Relaxed point defects in TaBO4 (I41/amd)

Each is one defect in a periodic cell, named by the atoms that it adds and removes. Nearby atoms may have rearranged, and its site needn't be the most stable one. Unless it was free, the lattice is the bulk crystal's, which may come from another functional.

O in place of one Ta atom (B16O65Ta15, charge -4, atomic moments summing to 0.9 μB), loosely relaxed in r2SCAN:
96
Lattice="6.223 -6.223 5.4816 6.223 6.223 5.4816 -6.223 -6.223 5.4816" pbc="T T T"
O -1.115 -1.551 2.462
O 1.12 -1.558 2.455
B 0.005 -1.546 3.401
Ta 3.134 1.582 3.412
O 3.095 -2.665 3.811
O 3.076 -0.43 3.802
O -0.002 -2.661 4.362
O 0.008 -0.434 4.364
Ta 0.007 -4.63 4.796
B 3.089 -1.538 4.785
O -4.197 -4.69 5.178
O -1.987 -4.681 5.2
O 1.99 -4.685 5.182
O 4.207 -4.649 5.213
O 4.203 1.55 5.204
O 1.986 1.574 5.201
O 1.91 -1.555 5.699
O 4.11 -1.51 5.736
B -3.109 -4.673 6.149
B 3.08 -4.68 6.148
Ta 6.228 4.658 6.103
Ta -0.042 -1.545 6.175
B 3.103 1.56 6.151
O 6.241 -5.861 6.584
O -0.002 -5.764 6.602
O 6.309 -3.659 6.581
O -0.001 -3.552 6.571
O 6.249 0.511 6.606
O 6.217 2.733 6.598
O -3.117 -5.784 7.103
O 3.104 -5.801 7.097
O -3.097 -3.571 7.1
O 2.957 -3.604 7.097
O 3.074 0.465 7.108
O 3.124 2.672 7.107
Ta 3.088 -1.556 7.4
Ta -3.114 -7.772 7.517
Ta 3.123 -7.781 7.527
B 6.247 -4.725 7.496
B 6.236 1.58 7.502
B -0.009 -4.653 7.562
O 4.905 -2.46 7.755
O -1.13 -7.778 7.931
O 1.125 -7.786 7.938
O -1.136 -1.552 7.921
O 1.096 -1.555 7.913
O 7.476 -1.547 8.099
O 5.208 -1.204 8.124
O 1.112 -4.659 8.491
O 5.107 -4.748 8.48
O 7.344 -4.695 8.506
O -1.138 -4.642 8.472
O 5.114 1.56 8.508
O 7.348 1.599 8.499
Ta 3.075 -4.666 8.882
B -0.025 -1.561 8.901
Ta 3.097 1.544 8.892
Ta 9.357 1.541 8.897
B -0.006 -7.787 8.989
B 6.457 -1.459 8.987
O 3.127 -8.901 9.293
O 3.116 -6.662 9.291
O 3.097 -2.669 9.292
O 9.376 -2.683 9.325
O 3.098 -0.444 9.285
O 9.376 -0.423 9.329
O -0.011 -8.972 9.731
O -0.014 -6.604 9.732
O -0.007 -2.682 9.847
O -0.006 -0.438 9.841
O 6.244 -2.627 9.869
O 6.359 -0.388 9.945
Ta 6.22 -4.661 10.245
B 3.112 -1.554 10.232
B 9.36 -1.556 10.248
Ta 0.003 -10.746 10.316
B 3.103 -7.78 10.284
Ta -0.005 -4.845 10.347
O 2.022 -4.653 10.675
O 4.233 -4.65 10.668
O 2.065 -7.778 11.21
O 4.282 -7.773 11.17
O 2.023 -1.557 11.213
O 8.233 -1.574 11.228
O 10.446 -1.556 11.232
O 4.244 -1.536 11.198
B 3.118 -4.657 11.631
Ta 6.234 -1.543 11.685
O 6.217 -5.763 12.031
O 6.216 -3.55 12.053
O 3.132 -5.757 12.585
O 3.119 -3.541 12.583
Ta 3.004 -7.778 12.921
B 6.219 -4.67 13.019
O 5.093 -4.686 13.942
O 7.349 -4.686 13.94

O in place of one B atom (B15O65Ta16, charge +1), loosely relaxed in r2SCAN:
96
Lattice="6.223 -6.223 5.4816 6.223 6.223 5.4816 -6.223 -6.223 5.4816" pbc="T T T"
O -1.111 -1.514 2.441
O 1.113 -1.576 2.455
B 0.003 -1.538 3.403
Ta 3.069 1.548 3.452
O 3.102 -2.683 3.833
O 3.135 -0.457 3.846
O -0.008 -2.658 4.367
O -0.041 -0.42 4.354
Ta 0.003 -4.668 4.795
B 3.108 -1.567 4.789
O -2.007 -4.671 5.215
O 1.996 -4.693 5.192
O 4.228 -4.668 5.182
O -4.237 -4.64 5.207
O 4.242 1.552 5.223
O 2.039 1.55 5.304
O 1.993 -1.535 5.742
O 4.223 -1.585 5.765
B 3.091 -4.671 6.145
Ta -0.015 -1.555 6.133
Ta 6.209 4.62 6.136
B -3.122 -4.67 6.187
Ta 6.209 -1.464 6.178
B 3.162 1.555 6.208
O 6.371 -5.877 6.424
O -0.014 -5.784 6.578
O -0.01 -3.557 6.562
O 6.202 0.447 6.582
O 6.211 2.652 6.583
O 6.239 -3.617 6.698
O -3.121 -5.791 7.122
O 3.132 -5.763 7.14
O -3.127 -3.558 7.133
O 3.051 -3.553 7.109
O 3.163 2.673 7.148
O 5.291 -4.455 7.216
O 3.164 0.439 7.151
Ta -3.119 -7.776 7.539
Ta 3.104 -7.78 7.537
B -0.047 -4.668 7.518
Ta 3.086 -1.551 7.532
B 6.223 1.569 7.55
O -1.117 -1.583 7.925
O 1.106 -1.582 7.921
O 7.322 -1.543 7.939
O -1.111 -7.815 7.962
O 1.112 -7.793 7.967
O 5.106 -1.587 7.953
O -1.128 -4.666 8.481
O 1.077 -4.672 8.488
O 5.061 -4.342 8.516
O 5.118 1.559 8.509
O 7.339 1.553 8.483
O 7.41 -4.7 8.641
B -0.004 -7.803 8.921
Ta 2.984 -4.675 8.927
B -0.004 -1.592 8.866
B 6.228 -1.557 8.919
Ta 3.133 1.561 8.926
Ta 9.335 1.553 8.881
O 3.114 -8.886 9.322
O 3.097 -6.663 9.317
O 3.086 -2.671 9.31
O 9.326 -2.664 9.331
O 3.097 -0.445 9.326
O 9.333 -0.442 9.304
O -0.002 -2.692 9.84
O -0.005 -0.469 9.796
O 0.005 -8.904 9.93
O -0.012 -6.665 9.861
O 6.258 -2.654 9.888
O 6.216 -0.438 9.865
Ta 0.017 -10.943 10.204
B 3.1 -7.781 10.28
Ta -0.043 -4.665 10.262
Ta 6.34 -4.664 10.284
B 3.109 -1.558 10.28
B 9.327 -1.549 10.272
O 4.233 -4.669 10.621
O 1.974 -4.677 10.702
O 1.978 -7.788 11.239
O 4.209 -7.782 11.23
O 1.993 -1.575 11.223
O 4.223 -1.561 11.233
O 10.444 -1.546 11.224
O 8.224 -1.538 11.251
B 3.141 -4.673 11.625
Ta 6.217 -1.557 11.658
O 6.238 -5.791 12.049
O 6.246 -3.557 12.057
O 3.131 -5.787 12.583
O 3.134 -3.562 12.585
Ta 3.109 -7.794 13.018
B 6.232 -4.673 12.993
O 5.125 -4.676 13.952
O 7.352 -4.674 13.958

O in place of one B atom (B15O65Ta16, charge -1), loosely relaxed in r2SCAN:
96
Lattice="6.223 -6.223 5.4816 6.223 6.223 5.4816 -6.223 -6.223 5.4816" pbc="T T T"
O 0.289 0.271 0.847
O -1.102 -1.521 2.426
O 1.129 -1.584 2.462
B 0.004 -1.538 3.383
Ta 3.038 1.547 3.457
O 3.112 -2.68 3.843
O 3.129 -0.455 3.838
O -0.048 -0.417 4.34
O -0.007 -2.655 4.361
Ta 0.012 -4.664 4.792
B 3.106 -1.558 4.789
O -1.989 -4.67 5.216
O 2.004 -4.69 5.2
O 4.226 -4.691 5.197
O -4.2 -4.592 5.19
O 4.229 1.547 5.223
O 2.026 1.55 5.312
O 1.986 -1.528 5.732
O 4.209 -1.562 5.764
Ta -0.018 -1.55 6.122
Ta 6.237 4.68 6.09
B -3.116 -4.663 6.18
B 3.111 -4.663 6.164
Ta 6.197 -1.535 6.166
B 3.148 1.556 6.208
O -0.006 -5.782 6.579
O -0.003 -3.559 6.557
O 6.14 -3.56 6.585
O 6.2 0.426 6.587
O 6.219 2.64 6.575
O -3.127 -5.79 7.111
O -3.123 -3.556 7.132
O 3.032 -3.54 7.112
O 3.156 2.678 7.147
O 3.126 -5.756 7.153
O 3.154 0.442 7.154
O 5.329 -4.522 7.353
Ta -3.123 -7.777 7.533
Ta 3.132 -7.766 7.534
B -0.043 -4.667 7.532
Ta 3.087 -1.553 7.536
B 6.231 1.558 7.533
O -1.134 -1.628 7.892
O 1.094 -1.592 7.897
O 7.321 -1.554 7.941
O -1.108 -7.809 7.958
O 1.121 -7.784 7.963
O 5.097 -1.571 7.97
O -1.133 -4.675 8.483
O 1.075 -4.674 8.493
O 7.347 1.548 8.489
O 5.124 1.559 8.507
O 7.403 -4.677 8.64
O 4.992 -4.225 8.634
B -0.026 -1.617 8.838
B 0.005 -7.81 8.923
Ta 3.005 -4.652 8.939
B 6.228 -1.55 8.92
Ta 3.131 1.569 8.921
Ta 9.352 1.552 8.898
O 3.128 -8.874 9.31
O 3.107 -6.654 9.32
O 9.322 -2.664 9.332
O 3.046 -2.649 9.31
O 3.092 -0.435 9.331
O 9.329 -0.448 9.299
O -0.044 -0.498 9.719
O -0.006 -2.71 9.822
O 0.015 -8.911 9.899
O -0.014 -6.678 9.867
O 6.286 -2.631 9.906
O 6.223 -0.428 9.866
Ta 0.035 -10.992 10.272
B 3.1 -7.773 10.272
Ta -0.043 -4.677 10.278
Ta 6.311 -4.652 10.268
B 3.107 -1.561 10.278
B 9.331 -1.548 10.273
O 1.975 -4.678 10.708
O 4.217 -4.662 10.666
O 1.983 -7.784 11.233
O 4.206 -7.779 11.22
O 2.024 -1.624 11.227
O 4.238 -1.56 11.226
O 10.442 -1.539 11.216
O 8.23 -1.526 11.254
B 3.126 -4.674 11.644
Ta 6.228 -1.553 11.668
O 6.219 -5.793 12.053
O 6.242 -3.557 12.068
O 3.123 -5.791 12.596
O 3.136 -3.566 12.607
Ta 3.096 -7.798 13.01
B 6.227 -4.677 13.013
O 5.117 -4.68 13.966
O 7.353 -4.686 13.966

O in place of one B atom (B15O65Ta16, charge -3), loosely relaxed in r2SCAN:
96
Lattice="6.223 -6.223 5.4816 6.223 6.223 5.4816 -6.223 -6.223 5.4816" pbc="T T T"
O -1.117 -1.575 2.472
O 1.118 -1.574 2.473
B 0 -1.567 3.416
Ta 3.047 1.541 3.48
O 3.105 -0.468 3.845
O 3.123 -2.685 3.87
O 0.001 -2.685 4.381
O -0.001 -0.476 4.39
Ta 0.002 -4.677 4.804
B 3.105 -1.552 4.809
O -4.152 -4.81 5.185
O 4.153 -4.809 5.184
O -1.969 -4.682 5.223
O 1.971 -4.683 5.222
O 4.232 1.543 5.237
O 2.014 1.551 5.301
O 1.987 -1.567 5.758
O 4.19 -1.474 5.764
Ta 6.223 -1.583 6.144
Ta 6.224 4.718 6.132
B -3.086 -4.714 6.183
B 3.088 -4.714 6.182
Ta 0 -1.555 6.168
B 3.126 1.548 6.202
O 6.223 -5.877 6.491
O 5.506 -3.475 6.521
O 6.939 -3.476 6.527
O 0 -5.796 6.59
O 0 -3.564 6.583
O 6.223 0.437 6.575
O 6.224 2.656 6.586
O -3.075 -5.81 7.14
O 3.078 -5.809 7.141
O -3.094 -3.57 7.114
O 3.095 -3.569 7.113
O 3.114 0.433 7.161
O 3.137 2.667 7.156
Ta 3.119 -1.58 7.538
B 6.224 1.548 7.526
Ta -3.122 -7.788 7.553
Ta 3.123 -7.786 7.553
B -0.001 -4.679 7.565
O -1.117 -1.582 7.941
O 1.117 -1.581 7.941
O -1.115 -7.788 7.952
O 1.115 -7.786 7.952
O 5.108 -1.508 7.964
O 7.339 -1.506 7.964
O -1.108 -4.676 8.504
O 1.107 -4.676 8.503
O 5.113 1.54 8.503
O 7.334 1.54 8.504
O 5.008 -4.718 8.633
O 7.437 -4.721 8.631
B 0 -7.789 8.911
B 0 -1.569 8.894
B 6.223 -1.54 8.908
Ta 3.103 1.533 8.922
Ta 9.343 1.532 8.923
Ta 3.175 -4.682 8.962
O 3.121 -6.691 9.327
O 3.113 -2.677 9.328
O 9.334 -2.677 9.329
O 3.135 -0.474 9.317
O 9.313 -0.474 9.317
O 3.102 -8.907 9.35
O 0.002 -8.887 9.846
O 0 -0.456 9.803
O 0 -6.675 9.868
O 0 -2.674 9.859
O 6.224 -2.66 9.854
O 6.223 -0.448 9.889
Ta 6.223 -4.684 10.195
B 3.119 -7.777 10.29
Ta 0 -4.666 10.278
B 3.119 -1.574 10.283
B 9.328 -1.574 10.283
Ta 0.001 -10.909 10.425
O 1.992 -4.68 10.72
O 4.21 -4.672 10.784
O 4.237 -7.792 11.24
O 2.034 -7.698 11.244
O 2.013 -1.572 11.235
O 4.228 -1.577 11.245
O 8.219 -1.576 11.245
O 10.434 -1.573 11.235
B 3.097 -4.675 11.685
Ta 6.224 -1.585 11.659
O 6.224 -5.795 12.072
O 6.225 -3.558 12.064
O 3.109 -5.79 12.644
O 3.085 -3.557 12.639
Ta 3.103 -7.803 13.02
B 6.223 -4.671 13.04
O 5.107 -4.664 14.001
O 7.339 -4.665 14

O in place of one B atom (B15O65Ta16, charge -5), loosely relaxed in r2SCAN:
96
Lattice="6.223 -6.223 5.4816 6.223 6.223 5.4816 -6.223 -6.223 5.4816" pbc="T T T"
O -1.115 -1.604 2.448
O 1.12 -1.592 2.493
B -0.015 -1.57 3.414
Ta 3.075 1.503 3.475
O 3.12 -2.727 3.878
O 3.135 -0.506 3.85
O -0.038 -2.678 4.392
O -0.061 -0.474 4.384
Ta -0.028 -4.664 4.809
B 3.113 -1.591 4.824
O 4.111 -4.904 5.156
O -2.01 -4.725 5.192
O 1.942 -4.726 5.215
O 4.211 1.559 5.234
O -4.214 -4.668 5.264
O 2.002 1.511 5.304
O 1.967 -1.57 5.752
O 4.187 -1.516 5.779
Ta 6.22 4.699 6.105
B -3.07 -4.717 6.212
B 3.076 -4.732 6.163
Ta 6.319 -1.719 6.227
Ta -0.056 -1.555 6.191
B 3.114 1.536 6.202
O 5.587 -3.533 6.296
O 6.253 -5.917 6.481
O -0.024 -5.799 6.601
O -0.002 -3.584 6.585
O 6.134 0.448 6.563
O 6.228 2.651 6.582
O -3.094 -5.866 7.123
O 3.096 -5.809 7.131
O 3.074 -3.58 7.087
O 7.582 -2.896 7.072
O -2.779 -3.673 7.167
O 3.118 0.43 7.171
O 3.102 2.66 7.155
Ta 3.127 -7.787 7.527
Ta 3.113 -1.587 7.517
B 6.185 1.541 7.515
Ta -3.125 -7.825 7.569
B 0.009 -4.699 7.579
O 1.134 -7.721 7.928
O -1.146 -1.632 7.92
O 1.097 -1.59 7.929
O -1.1 -7.838 7.962
O 5.096 -1.593 7.977
O 7.287 -0.981 8.102
O -1.074 -4.749 8.54
O 1.132 -4.69 8.494
O 5.076 1.562 8.504
O 7.294 1.574 8.514
O 7.457 -4.833 8.619
O 5.03 -4.617 8.598
B 0.044 -7.78 8.93
Ta 3.185 -4.668 8.937
B -0.05 -1.61 8.874
B 6.204 -1.44 8.915
Ta 3.059 1.547 8.942
Ta 9.312 1.467 8.9
O 3.067 -8.879 9.336
O 3.23 -6.668 9.27
O 3.086 -2.675 9.317
O 9.232 -2.722 9.334
O 3.101 -0.468 9.337
O 9.358 -0.521 9.282
O 0.177 -8.891 9.811
O -0.007 -2.715 9.844
O 6.318 -2.625 9.833
O -0.041 -0.498 9.788
O -0.026 -6.682 9.863
O 6.043 -0.423 9.955
Ta 6.24 -4.669 10.158
B 3.118 -7.713 10.267
Ta 0.005 -4.722 10.295
B 3.101 -1.587 10.285
B 9.313 -1.597 10.252
Ta -0.066 -10.893 10.411
O 2.006 -4.692 10.703
O 4.219 -4.663 10.764
O 2.012 -7.438 11.121
O 4.188 -7.827 11.244
O 2.004 -1.606 11.238
O 10.418 -1.627 11.215
O 8.209 -1.526 11.229
O 4.213 -1.635 11.252
B 3.103 -4.704 11.676
Ta 6.215 -1.582 11.662
O 6.194 -5.791 12.063
O 6.246 -3.559 12.054
O 3.127 -5.799 12.637
O 3.072 -3.581 12.635
Ta 2.883 -7.914 12.973
B 6.214 -4.678 13.029
O 7.336 -4.703 13.983
O 5.102 -4.635 13.996

O in place of one B atom (B15O65Ta16, charge -2, atomic moments summing to 0.9 μB), loosely relaxed in r2SCAN:
96
Lattice="6.223 -6.223 5.4816 6.223 6.223 5.4816 -6.223 -6.223 5.4816" pbc="T T T"
O -1.116 -1.574 2.466
O 1.117 -1.573 2.466
B 0 -1.564 3.41
Ta 3.059 1.546 3.472
O 3.11 -0.464 3.844
O 3.12 -2.682 3.865
O 0 -2.682 4.378
O 0 -0.467 4.376
Ta 0.001 -4.676 4.814
B 3.109 -1.553 4.807
O -4.179 -4.761 5.184
O 4.18 -4.761 5.184
O -1.981 -4.683 5.222
O 1.982 -4.683 5.222
O 4.234 1.541 5.235
O 2.013 1.547 5.287
O 1.993 -1.562 5.755
O 4.202 -1.493 5.769
Ta 6.223 4.703 6.133
B -3.097 -4.703 6.181
B 3.097 -4.703 6.181
Ta 0.001 -1.56 6.154
Ta 6.223 -1.537 6.178
B 3.124 1.547 6.197
O 6.224 -5.875 6.455
O 0 -5.799 6.599
O 0.001 -3.568 6.578
O 5.543 -3.488 6.622
O 6.904 -3.487 6.622
O 6.223 0.442 6.579
O 6.224 2.656 6.585
O -3.088 -5.802 7.136
O 3.088 -5.802 7.136
O -3.107 -3.563 7.113
O 3.107 -3.563 7.113
O 3.116 0.434 7.158
O 3.132 2.665 7.154
Ta 3.122 -7.781 7.549
Ta 3.113 -1.573 7.543
B 6.223 1.558 7.534
Ta -3.122 -7.781 7.55
B 0 -4.68 7.561
O -1.116 -1.598 7.929
O 1.117 -1.598 7.929
O -1.112 -7.818 7.972
O 1.113 -7.818 7.972
O 5.108 -1.489 7.977
O 7.339 -1.489 7.978
O -1.109 -4.676 8.502
O 1.109 -4.676 8.502
O 5.115 1.545 8.506
O 7.332 1.544 8.506
O 5.014 -4.683 8.611
O 7.433 -4.682 8.611
B 0 -7.823 8.932
B 0 -1.603 8.871
B 6.223 -1.527 8.926
Ta 3.117 1.541 8.92
Ta 9.329 1.541 8.921
Ta 3.165 -4.677 8.953
O 3.104 -8.905 9.346
O 3.115 -6.687 9.326
O 3.111 -2.67 9.328
O 9.336 -2.67 9.328
O 3.119 -0.461 9.324
O 9.328 -0.461 9.323
O 0 -0.48 9.773
O 0 -8.927 9.911
O 0 -6.695 9.876
O 0 -2.686 9.855
O 6.223 -2.65 9.864
O 6.223 -0.437 9.9
Ta 6.224 -4.674 10.188
Ta 0 -11.002 10.335
B 3.115 -7.776 10.289
Ta 0 -4.668 10.27
B 3.117 -1.568 10.286
B 9.33 -1.568 10.286
O 1.99 -4.682 10.716
O 4.211 -4.675 10.768
O 4.231 -7.786 11.237
O 2.008 -1.572 11.234
O 10.438 -1.572 11.234
O 2.022 -7.716 11.25
O 4.228 -1.57 11.251
O 8.219 -1.57 11.25
B 3.099 -4.676 11.679
Ta 6.224 -1.581 11.669
O 6.224 -5.803 12.056
O 6.224 -3.567 12.057
O 3.107 -5.788 12.639
O 3.091 -3.558 12.635
Ta 3.111 -7.796 13.026
B 6.224 -4.684 13.014
O 5.111 -4.686 13.986
O 7.336 -4.687 13.987

O in place of one B atom (B15O65Ta16, charge -4, atomic moments summing to 0.9 μB), loosely relaxed in r2SCAN:
96
Lattice="6.223 -6.223 5.4816 6.223 6.223 5.4816 -6.223 -6.223 5.4816" pbc="T T T"
O -1.118 -1.596 2.454
O 1.119 -1.589 2.487
B -0.012 -1.57 3.41
Ta 3.069 1.506 3.473
O 3.141 -0.5 3.846
O 3.116 -2.717 3.867
O -0.025 -2.684 4.385
O -0.05 -0.478 4.383
Ta -0.029 -4.665 4.808
B 3.117 -1.586 4.812
O 4.129 -4.836 5.162
O -2.015 -4.726 5.189
O 1.949 -4.719 5.211
O 4.213 1.556 5.228
O -4.229 -4.634 5.271
O 2.004 1.525 5.292
O 1.979 -1.57 5.747
O 4.199 -1.531 5.77
Ta 6.221 4.696 6.109
B -3.079 -4.715 6.201
B 3.082 -4.719 6.166
Ta 6.266 -1.7 6.172
Ta -0.038 -1.556 6.176
B 3.114 1.539 6.195
O 5.724 -3.539 6.327
O 6.241 -5.92 6.468
O -0.017 -5.799 6.594
O -0.009 -3.58 6.58
O 6.125 0.444 6.553
O 6.229 2.648 6.582
O -3.095 -5.858 7.115
O 3.1 -5.808 7.128
O -2.857 -3.649 7.142
O 3.086 -3.576 7.091
O 3.118 0.426 7.16
O 3.105 2.658 7.151
O 7.516 -2.772 7.41
Ta 3.126 -7.786 7.529
Ta 3.106 -1.587 7.524
B 6.181 1.537 7.51
Ta -3.128 -7.818 7.555
B 0.006 -4.699 7.571
O -1.106 -7.818 7.948
O 1.13 -7.741 7.925
O -1.14 -1.627 7.919
O 1.099 -1.596 7.924
O 5.094 -1.586 7.967
O 7.289 -1 8.09
O -1.085 -4.739 8.526
O 1.125 -4.69 8.491
O 7.297 1.539 8.507
O 5.077 1.561 8.5
O 7.458 -4.854 8.616
O 5.022 -4.636 8.6
B 0.03 -7.781 8.907
Ta 3.18 -4.676 8.943
B -0.038 -1.612 8.875
B 6.169 -1.455 8.932
Ta 3.063 1.545 8.931
Ta 9.315 1.491 8.898
O 3.092 -8.893 9.328
O 3.179 -6.68 9.293
O 3.085 -2.678 9.315
O 9.28 -2.705 9.333
O 3.092 -0.465 9.336
O 9.379 -0.499 9.3
O 0.107 -8.894 9.797
O -0.008 -2.714 9.841
O 6.298 -2.624 9.83
O -0.034 -0.499 9.781
O -0.01 -6.69 9.865
O 6.047 -0.422 9.944
Ta 6.235 -4.678 10.153
B 3.122 -7.752 10.266
Ta 0.002 -4.709 10.288
B 3.099 -1.588 10.282
B 9.327 -1.589 10.265
Ta -0.057 -10.918 10.384
O 1.998 -4.708 10.706
O 4.215 -4.668 10.764
O 4.202 -7.81 11.241
O 2.009 -7.62 11.164
O 2.002 -1.604 11.233
O 4.212 -1.631 11.245
O 10.425 -1.617 11.225
O 8.211 -1.533 11.224
B 3.1 -4.702 11.672
Ta 6.213 -1.587 11.658
O 6.239 -3.561 12.048
O 6.205 -5.798 12.056
O 3.119 -5.805 12.631
O 3.067 -3.582 12.632
Ta 2.979 -7.869 13.003
B 6.214 -4.681 13.017
O 5.098 -4.655 13.98
O 7.334 -4.698 13.98

Ta in place of one O atom (B16O63Ta17, charge +1), loosely relaxed in r2SCAN:
96
Lattice="6.223 -6.223 5.4816 6.223 6.223 5.4816 -6.223 -6.223 5.4816" pbc="T T T"
O -1.051 -1.535 2.425
O 1.182 -1.57 2.467
B 0.07 -1.551 3.409
Ta 3.127 1.565 3.447
O 3.163 -2.68 3.842
O 3.134 -0.443 3.848
O -0.008 -2.656 4.359
O 0.02 -0.418 4.355
Ta -0.054 -4.668 4.769
B 3.128 -1.556 4.798
O 1.927 -4.542 5.138
O -4.226 -4.703 5.218
O -2.012 -4.666 5.217
O 4.221 1.543 5.214
O 2.001 1.562 5.24
O 4.173 -4.7 5.314
O 2.002 -1.551 5.735
O 4.229 -1.571 5.769
Ta 0.006 -1.557 6.148
Ta 6.393 4.54 6.076
B -3.116 -4.667 6.182
B 2.841 -4.554 6.181
Ta 6.236 -1.555 6.169
B 3.116 1.549 6.179
O 0.006 -5.772 6.569
O 6.34 -3.554 6.574
O -0.029 -3.55 6.569
O 6.219 0.41 6.578
O 6.181 2.608 6.569
Ta 4.846 -5.912 6.826
O -3.122 -5.772 7.141
O 2.744 -5.725 7.086
O -3.114 -3.548 7.132
O 3.007 -3.523 7.139
O 3.123 0.434 7.12
O 3.139 2.651 7.137
Ta -3.071 -7.765 7.546
B -0.025 -4.66 7.53
Ta 3.118 -1.526 7.534
B 6.206 1.516 7.53
Ta 3.057 -7.827 7.579
B 6.403 -4.565 7.562
O 1.123 -1.567 7.92
O 5.125 -1.588 7.946
O -1.107 -1.534 7.937
O -1.113 -7.771 7.955
O 1.085 -7.81 7.962
O 7.352 -1.568 7.962
O 5.072 -4.582 8.442
O -1.134 -4.691 8.484
O 1.068 -4.636 8.519
O 5.095 1.523 8.491
O 7.324 1.55 8.466
O 7.378 -4.603 8.56
B -0.014 -7.798 8.921
Ta 3.039 -4.643 8.944
B 0.015 -1.569 8.875
B 6.234 -1.566 8.909
Ta 3.101 1.548 8.908
Ta 9.317 1.569 8.869
O 3.108 -8.907 9.343
O 3.108 -6.668 9.314
O 3.131 -2.658 9.321
O 9.386 -2.649 9.337
O 3.157 -0.439 9.312
O 9.304 -0.415 9.335
O -0.001 -2.717 9.8
O 0.068 -0.481 9.847
O -0.023 -8.892 9.884
O 0.003 -6.672 9.863
O 6.214 -2.681 9.875
O 6.243 -0.448 9.864
Ta 0.041 -10.916 10.267
B 3.117 -7.776 10.287
Ta -0.032 -4.701 10.276
Ta 6.236 -4.657 10.321
B 3.182 -1.546 10.264
B 9.315 -1.54 10.276
O 1.989 -4.663 10.699
O 4.219 -4.678 10.675
O 2.009 -7.767 11.241
O 4.231 -7.767 11.232
O 8.219 -1.609 11.235
O 2.083 -1.533 11.218
O 4.272 -1.545 11.233
O 10.461 -1.474 11.255
B 3.119 -4.67 11.645
Ta 6.234 -1.554 11.653
O 6.211 -5.783 12.056
O 6.204 -3.564 12.077
O 3.11 -5.775 12.604
O 3.125 -3.552 12.597
Ta 3.12 -7.78 13.02
B 6.219 -4.683 13.034
O 7.357 -4.707 13.947
O 5.105 -4.689 14.004

Ta in place of one O atom (B16O63Ta17, charge +3), loosely relaxed in r2SCAN:
96
Lattice="6.223 -6.223 5.4816 6.223 6.223 5.4816 -6.223 -6.223 5.4816" pbc="T T T"
O -1.086 -1.499 2.407
O 1.177 -1.567 2.502
B 0.032 -1.536 3.435
Ta 3.126 1.555 3.43
O 3.142 -2.672 3.837
O 3.132 -0.439 3.859
O -0.034 -2.653 4.366
O 0.002 -0.421 4.376
Ta -0.035 -4.663 4.786
B 3.112 -1.556 4.811
O -4.197 -4.712 5.225
O -1.989 -4.658 5.225
O 1.941 -4.554 5.153
O 1.995 1.546 5.225
O 4.217 1.567 5.211
O 4.177 -4.563 5.317
O 4.214 -1.587 5.775
O 1.983 -1.547 5.763
B -3.079 -4.662 6.191
B 2.875 -4.491 6.169
Ta -0.006 -1.547 6.183
Ta 6.223 -1.514 6.165
B 3.111 1.534 6.169
Ta 6.476 4.433 6.174
Ta 4.842 -6.049 6.464
O 0.013 -5.768 6.568
O 0.001 -3.533 6.595
O 6.384 -3.492 6.565
O 6.208 0.409 6.584
O 6.176 2.57 6.596
O -3.091 -5.775 7.141
O 2.908 -5.755 7.07
O -3.113 -3.546 7.129
O 3.132 0.43 7.12
O 3.111 2.635 7.148
O 2.946 -3.514 7.168
B -0.02 -4.661 7.524
B 6.375 -4.54 7.485
Ta 3.105 -1.52 7.548
Ta 3.016 -7.896 7.592
Ta -3.044 -7.76 7.567
B 6.214 1.485 7.558
O 5.112 -1.586 7.937
O -1.105 -7.752 7.952
O 1.093 -7.777 7.964
O -1.128 -1.521 7.998
O 7.343 -1.529 7.953
O 1.093 -1.447 8.022
O 5.072 -4.851 8.146
O -1.121 -4.655 8.493
O 1.089 -4.684 8.517
O 7.342 -4.673 8.494
O 5.104 1.512 8.502
O 7.334 1.531 8.478
B -0.017 -7.745 8.909
Ta 3.019 -4.652 8.937
B -0.036 -1.573 8.923
B 6.221 -1.566 8.901
Ta 3.134 1.522 8.917
Ta 9.328 1.579 8.861
O 3.126 -6.673 9.288
O 3.15 -2.674 9.325
O 9.308 -2.664 9.312
O 3.177 -0.446 9.329
O 3.104 -8.915 9.352
O 9.324 -0.412 9.369
O 0.047 -2.684 9.84
O 6.193 -2.717 9.828
O -0.008 -8.834 9.861
O -0.015 -6.638 9.857
O 6.23 -0.461 9.869
O -0.128 -0.382 10.143
Ta 0.134 -10.759 10.248
B 3.123 -7.764 10.294
Ta -0.036 -4.705 10.272
Ta 6.254 -4.674 10.318
B 3.205 -1.559 10.27
B 9.26 -1.587 10.257
O 4.239 -4.671 10.621
O 1.995 -4.663 10.7
O 4.231 -7.765 11.247
O 2.006 -7.736 11.234
O 4.28 -1.563 11.235
O 8.191 -1.621 11.232
O 2.103 -1.525 11.228
O 10.41 -1.621 11.26
B 3.138 -4.664 11.631
Ta 6.221 -1.557 11.641
O 6.197 -5.775 12.063
O 6.223 -3.561 12.071
O 3.149 -5.763 12.601
O 3.141 -3.546 12.588
Ta 3.1 -7.768 13.017
B 6.218 -4.677 13.033
O 5.129 -4.662 14.024
O 7.37 -4.713 13.959
